Relaxed structures from a DFT study of MoO adsorbed on Mo/N-terminated β-Mo2N(001)

They can include metastable forms and reference structures, such as a clean host or a free molecule. Learned potentials proposed many of the starting structures, and made any amorphous part.

A slab (Mo73N36O), relaxed in rev-vdW-DF2 with the first 72 atoms held:
110
Lattice="12.0037 0 0 -3.0009 9.0027 0 0 0 27.5" pbc="T T F"
Mo 1.511 1.5 6
Mo 7.512 1.5 6
Mo -1.49 4.501 6
Mo 4.511 4.501 6
Mo 1.51 7.502 6
Mo 7.512 7.502 6
N 0.01 0 6.094
N 6.012 0 6.094
N 3.011 3.001 6.094
N 9.013 3.001 6.094
N 0.01 6.002 6.094
N 6.012 6.002 6.094
Mo 4.511 1.5 6.189
Mo 10.513 1.5 6.189
Mo 1.511 4.501 6.189
Mo 7.512 4.501 6.189
Mo -1.49 7.502 6.189
Mo 4.511 7.502 6.189
Mo 3.011 0 7.997
Mo 9.013 0 7.997
Mo 0.01 3.001 7.997
Mo 6.012 3.001 7.997
Mo 3.011 6.002 7.997
Mo 9.013 6.002 7.997
N 1.511 1.5 8.091
N 7.512 1.5 8.091
N -1.49 4.501 8.091
N 4.511 4.501 8.091
N 1.51 7.502 8.091
N 7.512 7.502 8.091
Mo 0.01 0 8.185
Mo 6.012 0 8.185
Mo 3.011 3.001 8.185
Mo 9.013 3.001 8.185
Mo 0.01 6.002 8.185
Mo 6.012 6.002 8.185
Mo 4.511 1.5 9.993
Mo 10.513 1.5 9.993
Mo 1.511 4.501 9.993
Mo 7.512 4.501 9.993
Mo -1.49 7.502 9.993
Mo 4.511 7.502 9.993
N 3.011 0 10.088
N 9.013 0 10.088
N 0.01 3.001 10.088
N 6.012 3.001 10.088
N 3.011 6.002 10.088
N 9.013 6.002 10.088
Mo 1.511 1.5 10.182
Mo 7.512 1.5 10.182
Mo -1.49 4.501 10.182
Mo 4.511 4.501 10.182
Mo 1.51 7.502 10.182
Mo 7.512 7.502 10.182
Mo 0.01 0 11.99
Mo 6.012 0 11.99
Mo 3.011 3.001 11.99
Mo 9.013 3.001 11.99
Mo 0.01 6.002 11.99
Mo 6.012 6.002 11.99
N 4.511 1.5 12.084
N 10.513 1.5 12.084
N 1.511 4.501 12.084
N 7.512 4.501 12.084
N -1.49 7.502 12.084
N 4.511 7.502 12.084
Mo 3.011 0 12.178
Mo 9.013 0 12.178
Mo 0.01 3.001 12.178
Mo 6.012 3.001 12.178
Mo 3.011 6.002 12.178
Mo 9.013 6.002 12.178
N 0.01 0.005 14.043
Mo 1.484 1.529 14.018
N 3.034 2.981 14.039
N 0.025 5.994 14.049
N 9.005 3.01 14.059
N 6.011 5.998 14.066
Mo 1.531 7.468 14.138
N 3.017 8.994 14.056
Mo 7.504 1.501 14.167
Mo 4.594 1.562 14.229
Mo -1.499 4.527 14.159
Mo 1.521 4.49 14.246
Mo 4.524 4.483 14.165
Mo -1.548 7.466 14.233
Mo 7.534 7.504 14.169
Mo 10.527 1.501 14.263
Mo 7.491 4.479 14.266
Mo 4.508 7.495 14.269
Mo 9.015 0.003 15.979
Mo 0.035 3.001 15.954
Mo 6.025 2.99 15.991
Mo 9.035 2.971 16.047
Mo 3.038 3.059 16.038
Mo 3.007 5.998 15.997
Mo 6.03 0.004 16.057
N 1.515 1.558 16.134
Mo -0.107 5.99 16.092
Mo 5.992 5.999 16.06
Mo 9.088 6.05 16.05
Mo -0.04 8.982 16.09
Mo 9.031 8.888 16.182
N 7.518 1.5 16.348
N 10.491 4.444 16.326
N 1.567 7.463 16.28
N 7.464 7.474 16.316
N 4.543 4.494 16.353
Mo -1.026 7.851 17.859
O -2.608 8.782 18.132

A slab (Mo73N36O), relaxed in rev-vdW-DF2 with the first 72 atoms held:
110
Lattice="12.0037 0 0 -3.0009 9.0027 0 0 0 27.5" pbc="T T F"
Mo 1.511 1.5 6
Mo 7.512 1.5 6
Mo -1.49 4.501 6
Mo 4.511 4.501 6
Mo 1.51 7.502 6
Mo 7.512 7.502 6
N 0.01 0 6.094
N 6.012 0 6.094
N 3.011 3.001 6.094
N 9.013 3.001 6.094
N 0.01 6.002 6.094
N 6.012 6.002 6.094
Mo 4.511 1.5 6.189
Mo 10.513 1.5 6.189
Mo 1.511 4.501 6.189
Mo 7.512 4.501 6.189
Mo -1.49 7.502 6.189
Mo 4.511 7.502 6.189
Mo 3.011 0 7.997
Mo 9.013 0 7.997
Mo 0.01 3.001 7.997
Mo 6.012 3.001 7.997
Mo 3.011 6.002 7.997
Mo 9.013 6.002 7.997
N 1.511 1.5 8.091
N 7.512 1.5 8.091
N -1.49 4.501 8.091
N 4.511 4.501 8.091
N 1.51 7.502 8.091
N 7.512 7.502 8.091
Mo 0.01 0 8.185
Mo 6.012 0 8.185
Mo 3.011 3.001 8.185
Mo 9.013 3.001 8.185
Mo 0.01 6.002 8.185
Mo 6.012 6.002 8.185
Mo 4.511 1.5 9.993
Mo 10.513 1.5 9.993
Mo 1.511 4.501 9.993
Mo 7.512 4.501 9.993
Mo -1.49 7.502 9.993
Mo 4.511 7.502 9.993
N 3.011 0 10.088
N 9.013 0 10.088
N 0.01 3.001 10.088
N 6.012 3.001 10.088
N 3.011 6.002 10.088
N 9.013 6.002 10.088
Mo 1.511 1.5 10.182
Mo 7.512 1.5 10.182
Mo -1.49 4.501 10.182
Mo 4.511 4.501 10.182
Mo 1.51 7.502 10.182
Mo 7.512 7.502 10.182
Mo 0.01 0 11.99
Mo 6.012 0 11.99
Mo 3.011 3.001 11.99
Mo 9.013 3.001 11.99
Mo 0.01 6.002 11.99
Mo 6.012 6.002 11.99
N 4.511 1.5 12.084
N 10.513 1.5 12.084
N 1.511 4.501 12.084
N 7.512 4.501 12.084
N -1.49 7.502 12.084
N 4.511 7.502 12.084
Mo 3.011 0 12.179
Mo 9.013 0 12.179
Mo 0.01 3.001 12.179
Mo 6.012 3.001 12.179
Mo 3.011 6.002 12.179
Mo 9.013 6.002 12.179
N 6.03 5.985 14.048
N 0.008 0.009 14.054
Mo 1.504 1.53 14.135
Mo 7.515 1.477 14.132
N 3.002 3.014 14.055
N 9.017 3.002 14.051
Mo 4.491 4.498 14.138
N 0 6.023 14.052
Mo 1.534 7.506 14.136
N 3.027 8.995 14.053
Mo 4.505 1.494 14.237
Mo -1.495 4.508 14.159
Mo 7.563 4.543 14.246
Mo 4.515 7.478 14.247
Mo 7.529 7.495 14.156
Mo 10.516 1.508 14.261
Mo 1.505 4.523 14.25
Mo -1.508 7.497 14.26
Mo 9.018 -0.001 15.977
Mo 0.013 3.005 15.992
Mo 9.031 3.007 16.044
Mo 0 5.97 16.046
Mo 3.012 6.009 15.991
Mo 6.002 6.03 16.038
Mo 9.016 6.005 15.982
Mo 3.002 0.006 16.071
Mo 5.914 0.054 16.11
Mo 3.077 2.916 16.111
Mo 6.022 3 16.079
Mo 8.981 8.987 16.054
N 1.436 1.503 16.27
N 7.572 1.463 16.26
N 10.498 4.507 16.343
N 4.492 4.551 16.271
N 1.492 7.439 16.279
N 7.515 7.481 16.341
Mo 4.525 1.506 17.739
O 5.798 2.773 18.076

A slab (Mo73N36O), relaxed in rev-vdW-DF2 with the first 72 atoms held:
110
Lattice="12.0037 0 0 -3.0009 9.0027 0 0 0 27.5" pbc="T T F"
Mo 1.511 1.5 6
Mo 7.512 1.5 6
Mo -1.49 4.501 6
Mo 4.511 4.501 6
Mo 1.51 7.502 6
Mo 7.512 7.502 6
N 0.01 0 6.094
N 6.012 0 6.094
N 3.011 3.001 6.094
N 9.013 3.001 6.094
N 0.01 6.002 6.094
N 6.012 6.002 6.094
Mo 4.511 1.5 6.189
Mo 10.513 1.5 6.189
Mo 1.511 4.501 6.189
Mo 7.512 4.501 6.189
Mo -1.49 7.502 6.189
Mo 4.511 7.502 6.189
Mo 3.011 0 7.997
Mo 9.013 0 7.997
Mo 0.01 3.001 7.997
Mo 6.012 3.001 7.997
Mo 3.011 6.002 7.997
Mo 9.013 6.002 7.997
N 1.511 1.5 8.091
N 7.512 1.5 8.091
N -1.49 4.501 8.091
N 4.511 4.501 8.091
N 1.51 7.502 8.091
N 7.512 7.502 8.091
Mo 0.01 0 8.185
Mo 6.012 0 8.185
Mo 3.011 3.001 8.185
Mo 9.013 3.001 8.185
Mo 0.01 6.002 8.185
Mo 6.012 6.002 8.185
Mo 4.511 1.5 9.993
Mo 10.513 1.5 9.993
Mo 1.511 4.501 9.993
Mo 7.512 4.501 9.993
Mo -1.49 7.502 9.993
Mo 4.511 7.502 9.993
N 3.011 0 10.088
N 9.013 0 10.088
N 0.01 3.001 10.088
N 6.012 3.001 10.088
N 3.011 6.002 10.088
N 9.013 6.002 10.088
Mo 1.511 1.5 10.182
Mo 7.512 1.5 10.182
Mo -1.49 4.501 10.182
Mo 4.511 4.501 10.182
Mo 1.51 7.502 10.182
Mo 7.512 7.502 10.182
Mo 0.01 0 11.99
Mo 6.012 0 11.99
Mo 3.011 3.001 11.99
Mo 9.013 3.001 11.99
Mo 0.01 6.002 11.99
Mo 6.012 6.002 11.99
N 4.511 1.5 12.084
N 10.513 1.5 12.084
N 1.511 4.501 12.084
N 7.512 4.501 12.084
N -1.49 7.502 12.084
N 4.511 7.502 12.084
Mo 3.011 0 12.179
Mo 9.013 0 12.179
Mo 0.01 3.001 12.179
Mo 6.012 3.001 12.179
Mo 3.011 6.002 12.179
Mo 9.013 6.002 12.179
Mo 1.543 1.464 14.012
N 3.008 3 14.044
N 9.007 3.014 14.049
N -2.985 8.999 14.044
N 6.012 0.001 14.061
Mo 10.477 4.524 14.148
N 0.015 5.992 14.054
N 5.992 6.012 14.06
Mo 10.474 1.441 14.234
Mo 7.531 1.498 14.161
Mo 4.49 4.506 14.168
Mo 1.583 4.572 14.23
Mo 1.52 7.488 14.162
Mo 7.505 7.536 14.165
Mo 4.499 1.49 14.258
Mo 7.523 4.534 14.252
Mo -1.5 7.495 14.269
Mo 4.487 7.492 14.264
Mo 3.012 0.008 15.959
Mo 3.07 3.033 16.046
Mo 6.013 3.019 15.974
Mo 3.011 6.009 15.991
Mo 6.025 5.983 16.05
Mo 9.013 5.995 15.998
Mo 5.978 0.014 16.054
Mo 9.054 0.089 16.057
N 1.574 1.492 16.125
Mo -0.002 2.942 16.089
Mo 9.017 2.896 16.094
Mo 0.015 6.014 16.05
Mo 11.898 0.01 16.182
N 7.446 1.498 16.315
N -1.518 4.556 16.299
N 1.519 7.489 16.343
N 7.468 7.473 16.317
N 4.524 4.527 16.358
Mo 10.868 1.962 17.859
O 11.797 0.376 18.13

A slab (Mo73N36O), relaxed in rev-vdW-DF2 with the first 72 atoms held:
110
Lattice="12.0037 0 0 -3.0009 9.0027 0 0 0 27.5" pbc="T T F"
Mo 1.511 1.5 6
Mo 7.512 1.5 6
Mo -1.49 4.501 6
Mo 4.511 4.501 6
Mo 1.51 7.502 6
Mo 7.512 7.502 6
N 0.01 0 6.094
N 6.012 0 6.094
N 3.011 3.001 6.094
N 9.013 3.001 6.094
N 0.01 6.002 6.094
N 6.012 6.002 6.094
Mo 4.511 1.5 6.189
Mo 10.513 1.5 6.189
Mo 1.511 4.501 6.189
Mo 7.512 4.501 6.189
Mo -1.49 7.502 6.189
Mo 4.511 7.502 6.189
Mo 3.011 0 7.997
Mo 9.013 0 7.997
Mo 0.01 3.001 7.997
Mo 6.012 3.001 7.997
Mo 3.011 6.002 7.997
Mo 9.013 6.002 7.997
N 1.511 1.5 8.091
N 7.512 1.5 8.091
N -1.49 4.501 8.091
N 4.511 4.501 8.091
N 1.51 7.502 8.091
N 7.512 7.502 8.091
Mo 0.01 0 8.185
Mo 6.012 0 8.185
Mo 3.011 3.001 8.185
Mo 9.013 3.001 8.185
Mo 0.01 6.002 8.185
Mo 6.012 6.002 8.185
Mo 4.511 1.5 9.993
Mo 10.513 1.5 9.993
Mo 1.511 4.501 9.993
Mo 7.512 4.501 9.993
Mo -1.49 7.502 9.993
Mo 4.511 7.502 9.993
N 3.011 0 10.088
N 9.013 0 10.088
N 0.01 3.001 10.088
N 6.012 3.001 10.088
N 3.011 6.002 10.088
N 9.013 6.002 10.088
Mo 1.511 1.5 10.182
Mo 7.512 1.5 10.182
Mo -1.49 4.501 10.182
Mo 4.511 4.501 10.182
Mo 1.51 7.502 10.182
Mo 7.512 7.502 10.182
Mo 0.01 0 11.99
Mo 6.012 0 11.99
Mo 3.011 3.001 11.99
Mo 9.013 3.001 11.99
Mo 0.01 6.002 11.99
Mo 6.012 6.002 11.99
N 4.511 1.5 12.084
N 10.513 1.5 12.084
N 1.511 4.501 12.084
N 7.512 4.501 12.084
N -1.49 7.502 12.084
N 4.511 7.502 12.084
Mo 3.011 0 12.178
Mo 9.013 0 12.178
Mo 0.01 3.001 12.178
Mo 6.012 3.001 12.178
Mo 3.011 6.002 12.178
Mo 9.013 6.002 12.178
N 0.024 5.988 14.05
N 5.999 6.015 14.05
N 0.01 0.002 14.061
N 6.012 0 14.054
Mo 1.508 1.488 14.139
Mo 7.514 1.514 14.139
N 3.011 3 14.054
N 9.013 2.998 14.061
Mo 10.505 4.49 14.143
Mo 7.52 7.513 14.143
Mo 1.546 4.529 14.25
Mo 4.494 4.515 14.161
Mo 7.507 4.516 14.245
Mo -1.485 7.487 14.245
Mo 1.528 7.488 14.16
Mo 4.512 1.501 14.255
Mo 10.513 1.5 14.284
Mo 4.476 7.474 14.251
Mo 5.981 0.001 16.049
Mo 9.022 0.019 16.048
Mo 0.001 2.984 16.048
Mo 3.042 2.999 16.049
Mo 5.988 3.006 15.975
Mo -0.001 6.043 16.043
Mo 3.01 6.002 15.99
Mo 6.022 5.96 16.043
Mo 9.012 6.002 15.978
Mo 0.034 8.998 15.973
Mo 0.005 0.002 16.103
Mo 9.019 2.998 16.103
N 1.588 1.484 16.265
N 7.435 1.518 16.265
N 4.498 4.516 16.344
N -1.482 4.566 16.273
N 7.503 7.438 16.273
N 1.524 7.488 16.343
Mo 10.516 1.501 17.681
O 10.514 1.502 19.394
